Relaxed structures from a DFT study of Sn on Mo's site at the 1/2⟨111⟩ screw dislocation in Mo (Im-3m)

They can include metastable forms and reference structures, such as a clean host or a free molecule. Learned potentials proposed many of the starting structures, and made any amorphous part.

The defect in the dipole's cell (Mo692Sn), relaxed in PBEsol with the first 510 atoms held:
693
Lattice="26.8772 -24.396 1.3538 26.8772 24.396 -1.3538 0 0 8.1315" pbc="T T T"
Mo 27.551 21.079 -1.038
Mo 37.763 12.198 -0.619
Mo 18.612 9.994 -0.378
Mo 33.944 9.976 -0.445
Mo 33.944 14.419 -0.445
Mo 18.619 5.584 -0.28
Mo 22.465 7.778 -0.258
Mo 30.125 7.75 -0.296
Mo 26.304 9.98 -0.275
Mo 22.466 12.197 -0.3
Mo 30.128 12.197 -0.337
Mo 26.304 14.414 -0.275
Mo 22.464 16.616 -0.258
Mo 30.125 16.645 -0.294
Mo 30.104 3.303 -0.164
Mo 26.291 5.543 -0.197
Mo 26.291 18.851 -0.195
Mo 30.104 21.093 -0.162
Mo 18.591 1.157 -0.052
Mo 9.552 3.385 -0.087
Mo 22.445 3.35 -0.132
Mo 26.25 1.105 -0.048
Mo 26.25 23.29 -0.046
Mo 9.573 7.785 0.066
Mo 18.54 -3.298 0.217
Mo 14.756 -1.093 0.219
Mo 40.31 7.77 0.152
Mo 13.46 5.582 0.335
Mo 13.452 9.99 0.295
Mo 36.489 9.981 0.348
Mo 36.489 14.414 0.348
Mo 4.481 -1.073 0.375
Mo 50.574 -1.123 0.409
Mo 14.707 -5.544 0.492
Mo 8.275 1.167 0.533
Mo 17.328 7.789 0.514
Mo 32.672 7.75 0.537
Mo 32.672 12.197 0.495
Mo 32.671 16.646 0.538
Mo 4.43 3.369 0.609
Mo 21.183 9.991 0.593
Mo 28.854 9.975 0.601
Mo 25.027 12.197 0.622
Mo 21.183 14.403 0.593
Mo 28.854 14.42 0.602
Mo 10.887 -7.77 0.749
Mo 13.476 1.164 0.683
Mo 17.332 3.379 0.684
Mo 28.844 5.531 0.683
Mo 46.68 5.524 0.719
Mo 21.181 5.573 0.682
Mo 25.023 7.767 0.661
Mo 25.022 16.627 0.661
Mo 28.843 18.864 0.685
Mo 10.882 -3.336 0.824
Mo 28.804 1.088 0.845
Mo 24.998 3.333 0.777
Mo 8.274 5.585 0.841
Mo 24.997 21.062 0.779
Mo 24.946 -1.106 0.948
Mo 21.143 1.14 0.86
Mo 42.856 7.758 0.922
Mo 7.066 -5.528 0.996
Mo 17.288 -1.068 1.019
Mo 24.905 -18.852 1.096
Mo 24.905 -5.544 1.097
Mo 21.092 -3.304 1.065
Mo 12.16 3.405 1.129
Mo 12.16 7.783 1.13
Mo 39.037 9.986 1.128
Mo 32.578 -18.811 1.182
Mo 21.071 -16.646 1.194
Mo 28.732 -16.617 1.158
Mo 24.893 -14.415 1.175
Mo 21.069 -12.198 1.237
Mo 28.731 -12.198 1.2
Mo 24.893 -9.98 1.175
Mo 21.071 -7.75 1.196
Mo 28.732 -7.779 1.159
Mo 7.031 -1.067 1.238
Mo 17.253 -14.42 1.345
Mo 32.585 -14.402 1.279
Mo 17.252 -9.977 1.346
Mo 17.254 -5.528 1.26
Mo 35.217 7.758 1.334
Mo 16.033 9.992 1.327
Mo 35.216 12.198 1.302
Mo 35.217 16.638 1.335
Mo 13.438 -3.337 1.432
Mo 3.176 1.141 1.397
Mo 49.269 1.088 1.41
Mo 16.046 5.584 1.418
Mo 31.4 9.973 1.448
Mo 31.4 14.422 1.449
Mo 13.434 -12.198 1.52
Mo 13.433 -7.771 1.506
Mo 31.394 5.524 1.536
Mo 19.9 7.787 1.502
Mo 23.747 9.985 1.53
Mo 19.897 12.197 1.456
Mo 27.58 12.197 1.513
Mo 23.747 14.409 1.53
Mo 31.394 18.871 1.538
Mo 10.846 1.166 1.581
Mo 6.988 3.379 1.576
Mo 19.891 3.368 1.649
Mo 23.737 5.558 1.61
Mo 27.576 7.757 1.552
Mo 27.576 16.637 1.553
Mo 23.736 18.836 1.611
Mo 16.045 1.166 1.726
Mo 27.551 3.316 1.671
Mo 27.551 21.079 1.672
Mo 27.5 -23.273 1.845
Mo 9.613 -5.544 1.763
Mo 27.5 -1.123 1.845
Mo 23.697 1.122 1.766
Mo 23.645 -21.079 1.938
Mo 23.645 -3.317 1.94
Mo 19.838 -1.074 1.882
Mo 10.861 5.582 1.923
Mo 41.585 9.981 1.909
Mo 27.46 -18.837 2
Mo 27.46 -5.559 2.001
Mo 5.78 -3.297 2.04
Mo 9.564 -1.092 2.039
Mo 23.621 -16.638 2.058
Mo 31.297 -16.608 2.109
Mo 27.449 -14.409 2.081
Mo 23.616 -12.198 2.098
Mo 27.449 -9.986 2.081
Mo 23.62 -7.758 2.059
Mo 19.802 -5.525 2.075
Mo 15.989 -3.308 2.129
Mo 37.763 7.77 2.105
Mo 37.763 12.198 2.091
Mo 19.796 -14.423 2.162
Mo 31.3 -12.198 2.155
Mo 19.796 -9.974 2.163
Mo 1.927 -1.089 2.201
Mo 14.747 7.785 2.193
Mo 35.164 -14.403 2.285
Mo 15.981 -12.198 2.309
Mo 15.98 -7.759 2.277
Mo 51.823 1.105 2.303
Mo 5.729 1.157 2.31
Mo 14.768 3.384 2.347
Mo 18.612 9.994 2.332
Mo 33.944 9.976 2.265
Mo 33.944 14.419 2.266
Mo 47.969 3.303 2.419
Mo 18.619 5.584 2.431
Mo 30.125 7.75 2.415
Mo 26.304 9.98 2.436
Mo 22.466 12.197 2.411
Mo 30.128 12.197 2.373
Mo 26.304 14.414 2.436
Mo 30.125 16.645 2.417
Mo 12.16 -9.986 2.483
Mo 12.16 -5.555 2.483
Mo 12.159 -1.109 2.486
Mo 30.104 3.303 2.546
Mo 26.291 5.543 2.514
Mo 22.465 7.778 2.452
Mo 22.464 16.616 2.452
Mo 26.291 18.851 2.515
Mo 30.104 21.093 2.549
Mo 9.552 3.385 2.624
Mo 22.445 3.35 2.579
Mo 26.25 1.105 2.663
Mo 18.591 1.157 2.659
Mo 26.25 23.29 2.665
Mo 26.199 -21.062 2.832
Mo 8.331 -3.307 2.838
Mo 26.198 -3.333 2.834
Mo 22.392 -1.089 2.766
Mo 9.573 7.785 2.777
Mo 22.353 -18.865 2.926
Mo 30.016 -18.822 2.929
Mo 26.174 -16.628 2.949
Mo 26.174 -7.768 2.95
Mo 22.352 -5.531 2.928
Mo 18.54 -3.298 2.928
Mo 14.756 -1.093 2.93
Mo 40.31 7.77 2.862
Mo 22.342 -14.42 3.009
Mo 30.013 -14.404 3.018
Mo 26.17 -12.198 2.989
Mo 22.342 -9.975 3.01
Mo 30.013 -9.992 3.018
Mo 13.46 5.582 3.046
Mo 13.452 9.99 3.005
Mo 18.525 -16.647 3.072
Mo 33.869 -16.606 3.099
Mo 18.525 -12.198 3.116
Mo 18.525 -7.75 3.074
Mo 4.481 -1.073 3.086
Mo 50.574 -1.123 3.12
Mo 36.489 9.981 3.058
Mo 36.489 14.414 3.059
Mo 14.707 -5.544 3.203
Mo 8.275 1.167 3.243
Mo 17.328 7.789 3.224
Mo 32.672 7.75 3.247
Mo 32.672 12.197 3.205
Mo 32.671 16.646 3.249
Mo 37.745 -14.406 3.317
Mo 14.708 -9.982 3.263
Mo 4.43 3.369 3.32
Mo 21.183 9.991 3.303
Mo 28.854 9.975 3.312
Mo 25.027 12.197 3.332
Mo 21.183 14.403 3.303
Mo 28.854 14.42 3.313
Mo 13.476 1.164 3.394
Mo 17.332 3.379 3.394
Mo 28.844 5.531 3.393
Mo 46.68 5.524 3.429
Mo 21.181 5.573 3.393
Mo 25.023 7.767 3.371
Mo 25.022 16.627 3.372
Mo 28.844 18.864 3.396
Mo 10.887 -7.77 3.459
Mo 10.882 -3.336 3.535
Mo 24.998 3.333 3.488
Mo 24.997 21.062 3.489
Mo 21.143 1.14 3.571
Mo 28.804 1.088 3.556
Mo 8.274 5.585 3.552
Mo 42.856 7.758 3.633
Mo 28.753 -21.045 3.743
Mo 7.066 -5.528 3.707
Mo 17.288 -1.068 3.73
Mo 24.946 -1.106 3.658
Mo 24.905 -18.852 3.806
Mo 24.905 -5.544 3.808
Mo 21.092 -3.304 3.775
Mo 12.16 3.405 3.839
Mo 12.16 7.783 3.84
Mo 39.037 9.986 3.839
Mo 32.578 -18.811 3.893
Mo 21.071 -16.646 3.905
Mo 28.732 -16.617 3.869
Mo 24.893 -14.415 3.885
Mo 21.069 -12.198 3.948
Mo 28.731 -12.198 3.911
Mo 24.893 -9.98 3.886
Mo 21.071 -7.75 3.906
Mo 28.732 -7.779 3.869
Mo 7.031 -1.067 3.949
Mo 32.585 -14.402 3.989
Mo 17.254 -5.528 3.97
Mo 35.217 7.758 4.045
Mo 16.033 9.992 4.037
Mo 35.216 12.198 4.013
Mo 35.217 16.638 4.045
Mo 17.253 -14.42 4.055
Mo 17.253 -9.977 4.056
Mo 13.438 -3.337 4.143
Mo 3.176 1.141 4.108
Mo 49.269 1.088 4.12
Mo 16.046 5.584 4.129
Mo 13.434 -12.198 4.23
Mo 13.433 -7.771 4.217
Mo 31.394 5.524 4.246
Mo 19.9 7.787 4.213
Mo 23.747 9.985 4.24
Mo 31.4 9.973 4.158
Mo 19.897 12.197 4.166
Mo 27.58 12.197 4.223
Mo 23.747 14.409 4.24
Mo 31.4 14.422 4.159
Mo 31.394 18.871 4.248
Mo 10.846 1.166 4.292
Mo 6.988 3.379 4.286
Mo 23.737 5.558 4.321
Mo 27.576 7.757 4.262
Mo 27.576 16.637 4.264
Mo 23.736 18.836 4.321
Mo 16.045 1.166 4.437
Mo 27.551 3.316 4.381
Mo 19.891 3.368 4.359
Mo 27.551 21.079 4.383
Mo 9.613 -5.544 4.473
Mo 23.697 1.122 4.476
Mo 27.5 -23.273 4.556
Mo 23.645 -21.079 4.649
Mo 19.838 -1.074 4.593
Mo 27.5 -1.123 4.556
Mo 10.861 5.582 4.634
Mo 41.585 9.981 4.619
Mo 27.46 -18.837 4.71
Mo 27.46 -5.559 4.711
Mo 23.645 -3.317 4.651
Mo 9.564 -1.092 4.749
Mo 23.621 -16.638 4.768
Mo 31.297 -16.608 4.82
Mo 27.449 -14.409 4.792
Mo 23.616 -12.198 4.809
Mo 27.449 -9.986 4.792
Mo 23.62 -7.758 4.77
Mo 19.802 -5.525 4.785
Mo 5.78 -3.298 4.751
Mo 15.989 -3.308 4.839
Mo 37.763 7.77 4.815
Mo 37.763 12.198 4.802
Mo 19.796 -14.423 4.873
Mo 31.3 -12.198 4.865
Mo 19.796 -9.974 4.874
Mo 1.927 -1.089 4.911
Mo 14.747 7.785 4.903
Mo 35.164 -14.403 4.996
Mo 15.981 -12.198 5.019
Mo 15.98 -7.759 4.987
Mo 51.823 1.105 5.013
Mo 5.729 1.157 5.021
Mo 18.612 9.994 5.043
Mo 33.944 9.976 4.976
Mo 33.944 14.419 4.976
Mo 47.969 3.303 5.129
Mo 14.768 3.384 5.058
Mo 18.619 5.584 5.141
Mo 30.125 7.75 5.125
Mo 26.304 9.98 5.146
Mo 22.466 12.197 5.121
Mo 30.128 12.197 5.084
Mo 26.304 14.414 5.146
Mo 30.125 16.645 5.127
Mo 12.16 -9.986 5.193
Mo 12.16 -5.555 5.193
Mo 12.159 -1.109 5.196
Mo 26.291 5.543 5.224
Mo 22.465 7.778 5.163
Mo 22.464 16.616 5.163
Mo 26.291 18.851 5.226
Mo 30.104 3.303 5.257
Mo 9.552 3.385 5.334
Mo 22.445 3.35 5.289
Mo 30.104 21.093 5.259
Mo 26.25 1.105 5.373
Mo 18.591 1.157 5.369
Mo 26.25 23.29 5.375
Mo 26.199 -21.062 5.543
Mo 8.331 -3.307 5.549
Mo 26.198 -3.333 5.544
Mo 22.392 -1.089 5.476
Mo 9.573 7.785 5.487
Mo 22.353 -18.865 5.636
Mo 30.016 -18.822 5.64
Mo 22.352 -5.531 5.639
Mo 18.54 -3.298 5.638
Mo 14.756 -1.093 5.64
Mo 40.31 7.77 5.573
Mo 26.174 -16.628 5.66
Mo 22.342 -14.42 5.719
Mo 30.013 -14.404 5.729
Mo 26.17 -12.198 5.7
Mo 22.342 -9.975 5.72
Mo 30.013 -9.992 5.729
Mo 26.174 -7.768 5.661
Mo 13.452 9.99 5.716
Mo 18.525 -16.647 5.783
Mo 33.869 -16.606 5.809
Mo 18.525 -12.198 5.827
Mo 18.525 -7.75 5.785
Mo 4.481 -1.073 5.796
Mo 50.574 -1.123 5.83
Mo 13.46 5.582 5.756
Mo 36.489 9.981 5.769
Mo 36.489 14.414 5.769
Mo 14.707 -5.544 5.913
Mo 17.328 7.789 5.935
Mo 32.672 12.197 5.916
Mo 37.745 -14.406 6.027
Mo 14.708 -9.982 5.973
Mo 8.275 1.167 5.954
Mo 4.43 3.369 6.03
Mo 32.672 7.75 5.958
Mo 21.183 9.991 6.014
Mo 28.854 9.975 6.022
Mo 25.027 12.197 6.043
Mo 21.183 14.403 6.014
Mo 28.854 14.42 6.024
Mo 32.671 16.646 5.96
Mo 13.476 1.164 6.105
Mo 17.332 3.379 6.105
Mo 28.844 5.531 6.104
Mo 46.68 5.524 6.14
Mo 21.181 5.573 6.103
Mo 25.023 7.767 6.082
Mo 25.022 16.627 6.083
Mo 28.844 18.864 6.107
Mo 10.887 -7.77 6.17
Mo 10.882 -3.336 6.245
Mo 24.998 3.333 6.198
Mo 24.997 21.062 6.2
Mo 21.143 1.14 6.281
Mo 28.804 1.088 6.266
Mo 8.274 5.585 6.262
Mo 42.856 7.758 6.343
Mo 7.066 -5.528 6.417
Mo 17.288 -1.068 6.44
Mo 24.946 -1.106 6.369
Mo 28.753 -21.045 6.454
Mo 24.905 -18.852 6.517
Mo 24.905 -5.544 6.518
Mo 21.092 -3.304 6.486
Mo 39.037 9.986 6.549
Mo 32.578 -18.811 6.603
Mo 21.071 -16.646 6.615
Mo 28.732 -16.617 6.579
Mo 24.893 -14.415 6.596
Mo 28.731 -12.198 6.621
Mo 24.893 -9.98 6.596
Mo 21.071 -7.75 6.617
Mo 28.732 -7.779 6.58
Mo 12.16 3.405 6.55
Mo 12.16 7.783 6.551
Mo 32.585 -14.402 6.7
Mo 21.069 -12.198 6.658
Mo 17.254 -5.528 6.681
Mo 7.031 -1.067 6.659
Mo 16.033 9.992 6.748
Mo 35.216 12.198 6.724
Mo 17.253 -14.42 6.766
Mo 17.253 -9.977 6.767
Mo 3.176 1.141 6.819
Mo 49.269 1.088 6.83
Mo 16.046 5.584 6.839
Mo 35.217 7.758 6.756
Mo 35.217 16.638 6.756
Mo 13.434 -12.198 6.941
Mo 13.433 -7.771 6.927
Mo 13.438 -3.337 6.854
Mo 19.9 7.787 6.924
Mo 31.4 9.973 6.869
Mo 19.897 12.197 6.877
Mo 27.58 12.197 6.934
Mo 31.4 14.422 6.87
Mo 10.846 1.166 7.003
Mo 6.988 3.379 6.997
Mo 31.394 5.524 6.957
Mo 23.737 5.558 7.032
Mo 27.576 7.757 6.973
Mo 23.747 9.985 6.951
Mo 23.747 14.409 6.951
Mo 27.576 16.637 6.974
Mo 23.736 18.836 7.032
Mo 31.394 18.871 6.959
Mo 16.045 1.166 7.148
Mo 27.551 3.316 7.092
Mo 19.891 3.368 7.07
Mo 9.613 -5.544 7.184
Mo 23.697 1.122 7.187
Mo 27.5 -23.273 7.266
Mo 19.838 -1.074 7.304
Mo 27.5 -1.123 7.266
Mo 10.861 5.582 7.345
Mo 41.585 9.981 7.329
Mo 23.645 -21.079 7.359
Mo 27.46 -18.837 7.421
Mo 27.46 -5.559 7.421
Mo 23.645 -3.317 7.361
Mo 23.621 -16.638 7.479
Mo 31.297 -16.608 7.53
Mo 27.449 -14.409 7.502
Mo 23.616 -12.198 7.519
Mo 27.449 -9.986 7.502
Mo 23.62 -7.758 7.48
Mo 19.802 -5.525 7.496
Mo 5.78 -3.297 7.462
Mo 15.989 -3.308 7.55
Mo 9.564 -1.092 7.46
Mo 37.763 7.77 7.526
Mo 19.796 -14.423 7.583
Mo 31.3 -12.198 7.575
Mo 19.796 -9.974 7.584
Mo 1.927 -1.089 7.622
Mo 14.747 7.785 7.614
Mo 35.164 -14.403 7.705
Mo 15.981 -12.198 7.729
Mo 15.98 -7.759 7.698
Mo 51.823 1.105 7.724
Mo 5.729 1.157 7.732
Mo 47.969 3.303 7.84
Mo 14.768 3.384 7.769
Mo 12.16 -9.986 7.904
Mo 12.16 -5.555 7.904
Mo 12.159 -1.109 7.907
Mo 22.392 -1.089 8.187
Mo 26.199 -21.062 8.253
Mo 22.353 -18.865 8.346
Mo 22.352 -5.531 8.349
Mo 8.33 -3.307 8.26
Mo 26.198 -3.333 8.254
Mo 30.016 -18.822 8.35
Mo 26.174 -16.628 8.37
Mo 22.342 -14.42 8.429
Mo 30.013 -14.404 8.439
Mo 26.17 -12.198 8.41
Mo 22.342 -9.975 8.43
Mo 30.013 -9.992 8.439
Mo 26.174 -7.768 8.371
Mo 18.525 -16.647 8.493
Mo 33.869 -16.606 8.519
Mo 18.525 -12.198 8.537
Mo 18.525 -7.75 8.495
Mo 37.745 -14.406 8.737
Mo 14.708 -9.982 8.684
Mo 28.753 -21.045 9.164
Mo 14.743 12.194 -0.548
Mo 18.614 14.4 -0.376
Mo 44.133 5.53 -0.094
Mo 37.688 -1.086 0.138
Mo 40.315 3.346 0.078
Mo 33.867 -3.382 0.208
Mo 46.763 -3.37 0.3
Mo 42.925 -1.154 0.39
Mo 36.489 5.547 0.406
Mo 46.716 1.073 0.53
Mo 17.323 12.196 0.468
Mo 37.742 -10 0.605
Mo 37.721 -5.674 0.59
Mo 36.435 1.111 0.675
Mo 32.653 3.3 0.68
Mo 21.181 18.822 0.685
Mo 41.633 -7.801 0.842
Mo 42.87 3.312 0.775
Mo 32.608 -1.158 0.942
Mo 41.682 -3.373 1.045
Mo 28.754 -3.35 1.029
Mo 45.495 -5.585 1.079
Mo 39.043 1.13 1.13
Mo 39.037 5.559 1.129
Mo 32.578 -5.585 1.173
Mo 36.476 -3.38 1.214
Mo 49.322 -3.35 1.224
Mo 32.581 -9.996 1.275
Mo 45.467 -1.158 1.311
Mo 16.038 14.398 1.329
Mo 36.453 -12.203 1.448
Mo 36.44 -7.807 1.417
Mo 35.201 3.315 1.482
Mo 19.9 16.609 1.506
Mo 41.637 1.109 1.579
Mo 45.419 3.299 1.573
Mo 40.332 -9.999 1.65
Mo 40.347 -5.591 1.697
Mo 31.359 1.073 1.724
Mo 44.206 -7.793 1.872
Mo 35.152 -1.166 1.868
Mo 41.585 5.548 1.85
Mo 31.308 -3.369 1.955
Mo 31.296 -7.787 2.106
Mo 44.207 -3.38 2.051
Mo 40.377 -1.118 2.133
Mo 35.147 -5.586 2.181
Mo 48.02 -1.142 2.218
Mo 37.757 3.343 2.178
Mo 14.743 12.192 2.16
Mo 35.156 -10.002 2.284
Mo 33.943 5.528 2.349
Mo 18.617 14.398 2.332
Mo 44.168 1.071 2.382
Mo 39.036 -12.202 2.483
Mo 39.044 -7.799 2.487
Mo 39.071 -3.407 2.555
Mo 33.909 1.07 2.581
Mo 44.132 5.529 2.617
Mo 30.054 -1.14 2.745
Mo 42.934 -5.593 2.79
Mo 40.319 3.344 2.79
Mo 30.015 -5.574 2.924
Mo 33.879 -3.379 2.901
Mo 37.725 -1.142 2.864
Mo 46.767 -3.369 3.012
Mo 33.874 -12.199 3.141
Mo 33.866 -7.793 3.089
Mo 42.927 -1.158 3.106
Mo 36.49 5.547 3.116
Mo 46.716 1.072 3.241
Mo 17.322 12.197 3.18
Mo 37.741 -9.996 3.313
Mo 37.732 -5.599 3.271
Mo 36.442 1.092 3.385
Mo 32.653 3.299 3.392
Mo 21.181 18.821 3.397
Mo 41.624 -7.785 3.545
Mo 42.869 3.312 3.486
Mo 41.661 -3.381 3.738
Mo 28.753 -3.35 3.74
Mo 32.606 -1.16 3.653
Mo 45.494 -5.583 3.789
Mo 39.037 1.128 3.838
Mo 39.036 5.558 3.839
Mo 32.579 -5.582 3.885
Mo 36.413 -3.38 3.934
Mo 49.32 -3.351 3.935
Mo 32.579 -9.997 3.988
Mo 45.468 -1.16 4.021
Mo 16.04 14.394 4.036
Mo 36.45 -7.785 4.128
Mo 36.454 -12.203 4.161
Mo 35.204 3.312 4.19
Mo 19.9 16.607 4.215
Mo 41.632 1.091 4.288
Mo 45.42 3.299 4.283
Mo 40.332 -9.996 4.361
Mo 40.341 -5.599 4.402
Mo 31.358 1.073 4.434
Mo 44.207 -7.793 4.585
Mo 35.148 -1.157 4.568
Mo 41.584 5.547 4.561
Mo 31.306 -3.368 4.662
Mo 31.296 -7.787 4.815
Mo 44.194 -3.379 4.773
Mo 40.348 -1.144 4.807
Mo 35.139 -5.592 4.883
Mo 48.02 -1.141 4.93
Mo 37.755 3.345 4.886
Mo 14.743 12.193 4.873
Mo 35.159 -9.998 4.991
Mo 18.615 14.399 5.045
Mo 39.003 -3.407 5.118
Mo 44.165 1.069 5.093
Mo 33.942 5.529 5.059
Mo 39.037 -12.202 5.192
Mo 39.03 -7.799 5.185
Mo 33.905 1.071 5.293
Mo 44.131 5.528 5.327
Mo 42.926 -5.587 5.492
Mo 30.054 -1.141 5.457
Mo 37.696 -1.117 5.538
Mo 40.317 3.342 5.498
Mo 30.015 -5.574 5.635
Mo 33.866 -3.38 5.622
Mo 46.765 -3.37 5.72
Mo 33.867 -7.792 5.801
Mo 42.922 -1.166 5.805
Mo 36.488 5.548 5.827
Mo 33.874 -12.199 5.853
Mo 17.324 12.193 5.89
Mo 37.742 -9.999 6.024
Mo 37.726 -5.592 5.976
Mo 46.715 1.072 5.95
Mo 36.437 1.11 6.095
Mo 32.654 3.299 6.102
Mo 21.181 18.822 6.107
Mo 42.872 3.315 6.194
Mo 41.634 -7.807 6.256
Mo 32.607 -1.158 6.363
Mo 45.495 -5.586 6.501
Mo 41.597 -3.38 6.458
Mo 28.751 -3.35 6.451
Mo 39.031 1.13 6.545
Mo 39.036 5.559 6.549
Mo 32.578 -5.584 6.595
Mo 36.391 -3.374 6.627
Mo 49.319 -3.35 6.646
Mo 32.583 -9.995 6.697
Mo 45.466 -1.159 6.732
Mo 16.036 14.4 6.75
Mo 36.441 -7.8 6.831
Mo 36.454 -12.202 6.869
Mo 35.203 3.313 6.901
Mo 19.901 16.607 6.926
Mo 41.64 1.11 6.999
Mo 45.421 3.3 6.995
Mo 40.332 -10 7.069
Mo 40.351 -5.674 7.083
Mo 31.358 1.073 7.145
Mo 44.207 -7.793 7.292
Mo 35.15 -1.153 7.284
Mo 41.584 5.546 7.271
Mo 31.31 -3.369 7.374
Mo 31.295 -7.788 7.526
Mo 44.207 -3.382 7.466
Mo 40.385 -1.086 7.535
Mo 35.142 -5.591 7.6
Mo 48.02 -1.142 7.64
Mo 37.759 3.346 7.598
Mo 35.16 -9.996 7.702
Mo 44.168 1.07 7.801
Mo 33.941 5.53 7.77
Mo 39.037 -12.203 7.903
Mo 39.037 -7.825 7.902
Sn 39.037 -3.429 7.902
Mo 33.907 1.07 8.005
Mo 42.93 -5.591 8.204
Mo 30.055 -1.141 8.167
Mo 30.016 -5.573 8.346
Mo 33.866 -7.792 8.513
Mo 33.872 -12.202 8.562
